Relaxed structures from a DFT study of C on As's site at the Ga core of the 90° Shockley partial in GaAs (F-43m)

They can include metastable forms and reference structures, such as a clean host or a free molecule. Learned potentials proposed many of the starting structures, and made any amorphous part.

The defect in the dipole's cell (As287CGa288, charge -1), relaxed in r2SCAN:
576
Lattice="19.6274 -19.6999 0.0151 21.968 19.6999 -0.0305 0 0 16.0337" pbc="T T T"
As 20.435 -16.822 0.035
Ga 22.717 -15.991 0.033
As 15.678 -13.542 0.021
As 22.629 -13.529 0.021
Ga 17.996 -12.719 0.022
Ga 24.909 -12.649 0.009
As 10.977 -10.262 0.026
As 17.968 -10.259 0.013
As 24.874 -10.213 0.003
Ga 13.315 -9.441 0.004
Ga 20.286 -9.437 0.009
As 20.321 -6.98 0.003
Ga 22.637 -6.152 -0.001
Ga 29.51 -6.179 0.004
Ga 8.675 -6.029 0.021
As 22.75 -3.697 -0.005
As 8.702 -3.518 0.028
Ga 3.837 -2.846 0.037
As 38.259 -0.442 -0.01
As 35.446 2.817 0.01
C 7.532 3.072 0.012
Ga 30.561 3.579 0.046
Ga 23.46 3.711 -0.012
Ga 37.756 3.699 0.003
As 16.65 6.12 -0.012
As 30.59 6.083 0.013
As 23.578 6.172 -0.007
Ga 32.927 6.94 -0.001
Ga 18.959 6.957 -0.011
Ga 25.916 6.995 -0.001
As 19.005 9.412 -0.006
As 25.966 9.467 -0.002
Ga 14.407 10.186 0.009
Ga 21.31 10.253 -0.008
Ga 28.299 10.303 0.007
As 14.401 12.627 0.041
As 21.29 12.71 -0.007
As 28.31 12.792 -0.002
Ga 16.686 13.459 -0.015
Ga 23.596 13.546 -0.005
As 23.503 16.002 -0.005
Ga 18.861 16.792 -0.009
As 3.493 -0.399 0.123
Ga 1.148 0.427 0.066
Ga 7.483 1.108 0.111
Ga 31.871 -3.012 0.153
As 32.418 -0.622 0.613
Ga 6.618 3.747 1.704
As 34.69 -0.611 1.75
Ga 10.936 0.645 1.808
As 12.292 -3.65 1.938
As 28.713 -0.455 1.904
As 14.989 -0.409 1.938
As 10.751 3.031 1.932
Ga 8.675 7.047 1.944
As 16.987 -16.824 2.03
Ga 19.287 -15.987 2.036
As 19.17 -13.535 2.024
As 26.044 -13.514 1.98
Ga 14.464 -12.766 2.025
Ga 21.474 -12.712 2.016
As 14.464 -10.281 2.018
As 21.438 -10.258 2.012
As 28.299 -10.232 1.989
Ga 16.798 -9.452 2.019
Ga 30.612 -9.499 1.991
Ga 9.813 -9.396 2.031
Ga 23.739 -9.424 2.012
As 30.608 -7.077 1.991
As 16.842 -6.982 2.018
As 23.768 -6.974 2.003
As 9.837 -6.895 2.028
Ga 19.177 -6.163 2.009
Ga 26.073 -6.157 1.994
Ga 12.198 -6.12 1.977
As 19.296 -3.703 2.01
As 26.161 -3.706 1.984
As 5.102 -3.612 2.027
Ga 35.106 -3.024 1.994
Ga 14.681 -2.858 1.985
Ga 21.631 -2.865 1.997
Ga 28.47 -2.913 1.988
Ga 7.432 -2.691 2.011
As 21.905 -0.414 1.998
Ga 17.349 0.402 1.964
Ga 24.248 0.431 1.961
Ga 39.295 0.423 2.006
As 17.648 2.849 1.982
As 4.316 2.925 1.988
As 24.606 2.877 1.989
Ga 34.142 3.552 2.004
Ga 13.107 3.739 1.951
Ga 19.976 3.69 1.986
Ga 26.993 3.672 1.99
As 20.103 6.147 1.993
As 27.074 6.146 2
As 34.091 6.061 1.998
As 13.216 6.172 1.984
Ga 15.529 6.946 1.991
Ga 29.429 6.937 2.022
Ga 22.423 6.988 1.995
As 15.561 9.386 2.005
As 29.461 9.434 2.009
As 22.475 9.45 1.998
Ga 17.854 10.225 1.997
Ga 24.796 10.289 2
As 17.831 12.675 2
As 24.793 12.757 1.998
Ga 20.118 13.516 1.996
Ga 27.118 13.612 2.001
As 20.02 15.969 1.993
Ga 22.3 16.814 1.994
As 21.986 19.271 2.013
Ga 32.895 -6.301 2.084
Ga 4.685 0.486 2.092
As 31.687 2.755 2.099
As 32.858 -3.877 2.178
As 7.181 -0.195 2.178
Ga 30.987 0.368 2.325
As 11.682 -0.418 3.84
As 38.091 -0.435 3.939
Ga 27.639 0.387 3.904
Ga 35.695 0.394 3.91
As 7.502 3.061 3.943
As 20.474 -16.819 4.022
Ga 22.769 -15.982 4.017
As 15.673 -13.557 4.026
As 22.618 -13.538 4.023
Ga 17.994 -12.731 4.025
Ga 24.911 -12.735 4.007
As 10.977 -10.269 4.031
As 17.971 -10.271 4.018
As 24.866 -10.284 4.005
Ga 27.153 -9.463 4
Ga 13.307 -9.422 4.022
Ga 20.288 -9.446 4.015
As 20.328 -6.989 4.008
As 27.154 -7.034 3.999
As 13.337 -6.937 4.012
Ga 29.467 -6.329 3.995
Ga 22.641 -6.153 4.005
Ga 15.686 -6.131 4.019
Ga 8.667 -6.002 4.031
As 29.453 -3.918 3.975
As 36.232 -3.76 4.026
As 15.785 -3.66 4.029
As 22.754 -3.699 3.996
As 8.674 -3.479 4.035
Ga 3.824 -2.86 4.02
Ga 18.155 -2.861 4.011
Ga 25.069 -2.869 3.986
Ga 11.142 -2.834 3.953
As 3.487 -0.404 4.032
As 18.407 -0.409 4.019
As 25.323 -0.416 3.973
Ga 1.151 0.427 4.013
Ga 14.004 0.426 4.006
Ga 20.778 0.419 4.002
As 28.13 2.823 4.016
As 35.41 2.844 3.997
As 14.213 2.878 3.955
As 21.108 2.868 3.99
Ga 16.534 3.682 3.982
Ga 23.456 3.703 3.989
Ga 37.748 3.682 3.992
Ga 9.765 3.875 4.028
As 16.654 6.131 3.997
As 23.576 6.166 3.997
As 9.811 6.287 3.962
Ga 32.932 6.931 4.01
Ga 12.116 7.012 3.995
Ga 18.961 6.961 3.997
Ga 25.914 6.989 4
As 12.126 9.437 3.995
As 19.004 9.414 3.999
As 25.964 9.462 4.002
Ga 14.436 10.19 4.018
Ga 21.307 10.253 4
Ga 28.298 10.299 4.007
As 14.425 12.614 4.048
As 21.284 12.71 4
As 28.308 12.789 4.004
Ga 16.687 13.49 4.008
Ga 23.588 13.542 3.998
As 23.491 15.997 3.993
Ga 18.853 16.813 3.986
Ga 30.559 3.602 4.098
As 30.584 6.095 4.054
Ga 31.672 -3.051 4.176
Ga 8.057 0.716 4.371
As 31.135 -0.644 4.622
Ga 10.252 0.643 5.481
As 28.868 -0.625 5.754
As 16.971 -16.833 6.027
Ga 19.285 -16.007 6.028
As 19.163 -13.551 6.03
As 26.031 -13.488 6.045
Ga 14.504 -12.727 6.033
Ga 21.466 -12.726 6.031
As 14.488 -10.257 6.021
As 21.433 -10.272 6.021
As 28.298 -10.234 6.011
Ga 23.736 -9.451 6.011
Ga 30.609 -9.479 6.019
Ga 9.811 -9.4 6.033
Ga 16.817 -9.44 6.02
As 30.602 -7.055 6.023
As 16.86 -6.977 6.008
As 23.759 -6.999 6.007
As 9.822 -6.901 6.035
Ga 19.192 -6.158 6.009
Ga 26.061 -6.191 6.006
Ga 12.173 -6.08 6.023
As 5.01 -3.692 6.029
As 19.318 -3.7 5.998
As 26.124 -3.747 5.998
As 12.225 -3.59 6.03
Ga 28.43 -3.028 5.967
Ga 21.653 -2.863 6.003
Ga 35.067 -2.922 6.015
Ga 7.306 -2.795 6.041
Ga 14.632 -2.796 6.043
As 34.768 -0.463 5.96
As 21.94 -0.412 5.987
Ga 17.281 0.417 6.048
Ga 24.276 0.435 5.991
Ga 39.25 0.409 5.964
As 4.219 2.886 6.039
As 17.652 2.861 5.994
As 24.594 2.882 6.001
As 10.909 2.964 5.954
Ga 13.198 3.743 5.99
Ga 19.98 3.688 5.993
Ga 26.966 3.689 5.997
Ga 34.226 3.668 6.041
Ga 6.469 3.777 6.025
As 20.103 6.147 6.001
As 34.148 6.14 6.015
As 13.242 6.182 5.99
As 27.065 6.156 6.009
Ga 8.687 7.038 5.99
Ga 15.546 6.965 6.008
Ga 22.421 6.977 6.001
Ga 29.414 6.966 6.036
As 15.575 9.4 6.02
As 22.464 9.436 6.004
As 29.45 9.448 6.019
Ga 17.866 10.235 6.004
Ga 24.781 10.26 6.006
As 17.841 12.682 6.006
As 24.757 12.72 6.004
Ga 20.123 13.536 6.001
Ga 27.071 13.55 6.005
As 20.023 15.993 5.993
Ga 22.307 16.831 5.996
As 21.998 19.29 5.986
Ga 32.901 -6.29 6.058
As 32.861 -3.867 6.111
As 6.747 -0.385 6.13
Ga 4.471 0.43 6.09
As 31.89 2.824 6.102
As 14.883 -0.338 6.152
Ga 32.469 0.416 6.336
As 10.159 -0.398 7.721
Ga 10.815 -2.787 7.936
As 25.491 -0.415 7.93
Ga 27.902 0.402 7.919
As 20.431 -16.828 8.05
As 15.682 -13.555 8.038
As 22.616 -13.536 8.042
Ga 18 -12.73 8.038
Ga 24.895 -12.68 8.042
As 10.976 -10.255 8.044
As 17.976 -10.268 8.025
As 24.871 -10.239 8.028
Ga 13.312 -9.434 8.024
Ga 20.293 -9.442 8.026
Ga 27.168 -9.424 8.015
As 13.358 -6.958 8.001
As 20.333 -6.982 8.015
As 27.185 -6.988 8.017
Ga 15.706 -6.152 8.01
Ga 22.651 -6.155 8.016
Ga 29.492 -6.215 8.026
Ga 8.593 -6.116 8.045
As 29.524 -3.778 8.012
As 36.228 -3.763 8.007
As 15.832 -3.693 7.994
As 22.774 -3.693 8.006
Ga 3.818 -2.859 8.048
Ga 18.192 -2.872 8.003
Ga 25.096 -2.858 8.009
As 18.519 -0.425 7.981
As 38.215 -0.433 8
Ga 35.871 0.341 8.002
Ga 20.845 0.421 7.988
As 35.443 2.807 8.026
As 7.606 2.896 8.032
As 21.112 2.873 8.003
As 28.176 2.851 7.976
As 14.335 3.007 8.008
Ga 23.456 3.705 8.008
Ga 37.755 3.683 8.02
Ga 9.841 3.801 7.973
Ga 16.619 3.757 8.007
As 30.594 6.104 8.033
As 9.823 6.229 7.982
As 16.697 6.189 8.014
As 23.57 6.162 8.011
Ga 32.935 6.946 8.023
Ga 12.123 7 7.997
Ga 18.992 6.998 8.008
Ga 25.906 6.971 8.018
As 12.128 9.426 8.002
As 19.019 9.444 8.012
As 25.943 9.436 8.016
Ga 14.432 10.209 8.023
Ga 21.318 10.27 8.009
Ga 28.27 10.258 8.028
As 14.412 12.638 8.049
As 21.286 12.723 8.007
As 28.247 12.726 8.018
Ga 16.685 13.496 8.003
Ga 23.588 13.548 8.01
As 23.486 16.002 8.006
Ga 18.856 16.809 8.001
Ga 22.712 -15.989 8.055
As 8.504 -3.656 8.054
Ga 31.818 -3.018 8.14
As 3.465 -0.41 8.129
Ga 1.123 0.417 8.063
Ga 7.879 0.419 8.133
Ga 30.588 3.613 8.07
Ga 13.85 0.626 8.25
As 32.305 -0.662 8.489
Ga 11.628 0.634 9.34
As 12.248 -3.573 9.88
As 34.676 -0.535 9.928
As 10.942 2.946 9.947
As 19.172 -13.541 10.045
As 26.042 -13.505 10.033
Ga 14.469 -12.768 10.041
Ga 21.472 -12.715 10.045
As 14.473 -10.285 10.027
As 21.441 -10.26 10.033
As 28.3 -10.236 10.013
Ga 16.806 -9.455 10.027
Ga 30.61 -9.481 10.019
Ga 23.744 -9.432 10.039
As 30.607 -7.059 10.024
As 16.855 -6.988 10.016
As 23.774 -6.978 10.025
As 9.829 -6.889 10.045
Ga 19.189 -6.162 10.018
Ga 26.077 -6.151 10.021
Ga 12.182 -6.061 9.967
As 19.323 -3.701 10.008
As 26.178 -3.699 10.019
Ga 21.66 -2.858 10.007
Ga 28.494 -2.909 10.03
Ga 35.122 -2.929 10.023
Ga 14.689 -2.82 9.975
As 28.785 -0.454 10.002
As 15.208 -0.407 9.999
As 21.982 -0.409 9.981
Ga 17.492 0.414 10.009
Ga 24.349 0.423 9.962
Ga 39.302 0.415 10.017
As 4.235 2.881 10.046
As 17.684 2.87 10.015
As 24.625 2.875 10.001
Ga 34.164 3.547 10.033
Ga 19.995 3.702 10.015
Ga 27.011 3.658 10.019
Ga 13.184 3.832 9.987
As 27.082 6.135 10.015
As 34.101 6.06 10.019
As 13.257 6.247 10.017
As 20.115 6.157 10.013
Ga 8.69 7.037 9.982
Ga 15.563 6.994 10.019
Ga 22.428 6.989 10.016
As 15.579 9.426 10.03
As 22.47 9.448 10.016
As 29.461 9.431 10.031
Ga 17.868 10.253 10.017
Ga 24.787 10.275 10.019
As 17.836 12.698 10.014
As 24.768 12.738 10.018
Ga 20.123 13.532 10.014
Ga 27.085 13.576 10.027
As 20.022 15.981 10.007
Ga 22.302 16.82 10.014
As 21.998 19.277 10.032
As 16.99 -16.83 10.053
Ga 19.293 -15.995 10.064
Ga 9.814 -9.39 10.054
Ga 32.902 -6.287 10.085
As 32.894 -3.876 10.139
As 5.038 -3.661 10.06
Ga 7.352 -2.776 10.105
Ga 4.654 0.441 10.122
As 31.716 2.765 10.102
Ga 6.487 3.753 10.052
Ga 29.435 6.936 10.052
As 7.036 -0.325 10.287
Ga 31.108 0.361 10.3
As 11.771 -0.355 11.652
Ga 11.199 -2.746 11.937
Ga 35.84 0.384 11.899
As 15.681 -13.552 12.043
Ga 17.998 -12.724 12.044
As 10.98 -10.268 12.048
As 17.974 -10.265 12.034
As 24.873 -10.279 12.04
Ga 13.309 -9.419 12.019
Ga 20.29 -9.44 12.033
Ga 27.159 -9.449 12.022
As 20.332 -6.982 12.023
As 27.167 -7.017 12.024
As 13.344 -6.934 11.986
Ga 29.472 -6.269 12.025
Ga 15.699 -6.149 12.014
Ga 22.645 -6.143 12.023
As 29.497 -3.856 12.03
As 36.248 -3.757 12.031
As 15.818 -3.688 11.992
As 22.766 -3.69 12.015
Ga 18.186 -2.87 12.006
Ga 25.086 -2.858 12.023
As 18.542 -0.425 12.03
As 25.368 -0.412 12.008
As 38.202 -0.432 12.009
Ga 14.071 0.396 11.977
Ga 20.877 0.419 12.008
Ga 27.712 0.362 12.043
As 28.144 2.818 12.044
As 35.431 2.833 12.03
As 14.226 2.87 11.988
As 21.132 2.873 12.012
Ga 16.533 3.684 12.012
Ga 23.476 3.704 12.011
Ga 37.748 3.687 12.016
Ga 9.808 3.827 11.963
As 16.664 6.136 12.02
As 23.586 6.168 12.014
As 9.824 6.254 11.978
Ga 32.935 6.931 12.026
Ga 12.114 7.031 12.013
Ga 18.967 6.965 12.015
Ga 25.923 6.991 12.016
As 19.007 9.418 12.017
As 12.124 9.454 12.021
As 25.971 9.465 12.018
Ga 14.434 10.21 12.04
Ga 21.309 10.257 12.021
Ga 28.304 10.308 12.028
As 21.283 12.712 12.019
As 28.318 12.8 12.024
Ga 16.691 13.5 12.025
Ga 23.587 13.543 12.023
As 23.488 15.997 12.023
Ga 18.872 16.815 12.013
As 20.471 -16.819 12.071
Ga 22.768 -15.984 12.089
As 22.62 -13.537 12.052
Ga 24.915 -12.733 12.061
Ga 8.681 -5.982 12.059
As 8.712 -3.457 12.077
Ga 31.762 -3.037 12.134
Ga 3.819 -2.859 12.063
As 3.485 -0.406 12.087
Ga 1.155 0.427 12.055
As 7.541 3.025 12.138
Ga 30.571 3.576 12.114
As 30.594 6.08 12.076
As 14.423 12.635 12.066
Ga 8.092 0.649 12.365
As 31.417 -0.66 12.497
Ga 10.376 0.664 13.354
As 28.965 -0.511 13.928
Ga 14.502 -12.723 14.043
As 14.484 -10.252 14.028
As 21.434 -10.26 14.04
As 28.305 -10.239 14.024
Ga 30.606 -9.466 14.042
Ga 16.814 -9.44 14.035
Ga 23.734 -9.424 14.029
As 16.856 -6.979 14.021
As 23.765 -6.975 14.027
As 30.609 -7.038 14.042
As 9.847 -6.893 14.047
Ga 19.188 -6.16 14.025
Ga 26.07 -6.158 14.025
Ga 12.205 -6.104 14.008
As 19.314 -3.705 14.015
As 26.163 -3.717 14.028
As 12.298 -3.632 13.977
Ga 14.692 -2.87 14.012
Ga 21.649 -2.864 14.018
Ga 28.455 -2.882 13.999
Ga 35.103 -2.931 14.025
As 34.892 -0.467 13.957
As 15.049 -0.427 14.033
As 21.946 -0.414 14.023
Ga 17.398 0.407 14.026
Ga 24.27 0.433 14.012
Ga 39.324 0.418 14.006
As 17.658 2.855 14.013
As 24.606 2.882 14.021
As 10.805 2.987 14.003
Ga 13.116 3.726 13.985
Ga 19.987 3.69 14.015
Ga 26.978 3.698 14.021
Ga 34.229 3.666 14.048
As 20.108 6.148 14.019
As 34.147 6.137 14.032
As 13.227 6.163 14.001
As 27.07 6.166 14.027
Ga 8.68 7.028 14.004
Ga 15.529 6.955 14.021
Ga 22.429 6.984 14.019
As 15.564 9.394 14.04
As 22.475 9.444 14.022
As 29.46 9.453 14.037
Ga 17.86 10.222 14.022
Ga 24.796 10.278 14.023
As 17.841 12.667 14.019
As 24.783 12.743 14.024
Ga 20.123 13.526 14.025
Ga 27.105 13.592 14.025
As 20.029 15.98 14.02
Ga 22.31 16.825 14.028
As 22.039 19.285 14.038
As 16.971 -16.83 14.056
Ga 19.274 -15.997 14.059
As 19.165 -13.54 14.052
As 26.044 -13.531 14.081
Ga 21.469 -12.716 14.056
Ga 9.819 -9.396 14.052
Ga 32.907 -6.27 14.084
As 32.884 -3.844 14.13
As 5.069 -3.64 14.062
Ga 7.389 -2.735 14.112
Ga 4.501 0.461 14.123
As 31.902 2.786 14.128
As 4.3 2.915 14.09
Ga 29.42 6.965 14.053
As 6.844 -0.285 14.247
Ga 32.616 0.395 14.313
Ga 6.616 3.719 14.345
As 11.338 -0.311 15.661
Ga 27.748 0.384 15.87
Ga 35.957 0.379 15.943
Ga 27.177 -9.409 16.022
As 13.361 -6.968 16.015
As 27.203 -6.969 16.027
Ga 15.708 -6.164 16.032
As 36.239 -3.8 16.018
As 15.832 -3.706 16.022
As 29.558 -3.732 16.022
Ga 18.188 -2.884 16.023
Ga 25.065 -2.855 16.016
Ga 11.125 -2.764 15.973
As 18.497 -0.436 16.024
As 25.375 -0.413 16.001
Ga 13.819 0.434 15.953
Ga 20.824 0.42 16.018
As 28.143 2.835 16.008
As 14.195 2.872 15.992
As 21.115 2.87 16.021
Ga 9.447 3.7 15.964
Ga 16.529 3.667 16.014
As 9.768 6.152 15.994
Ga 12.075 6.934 16.001
As 12.107 9.376 16.013
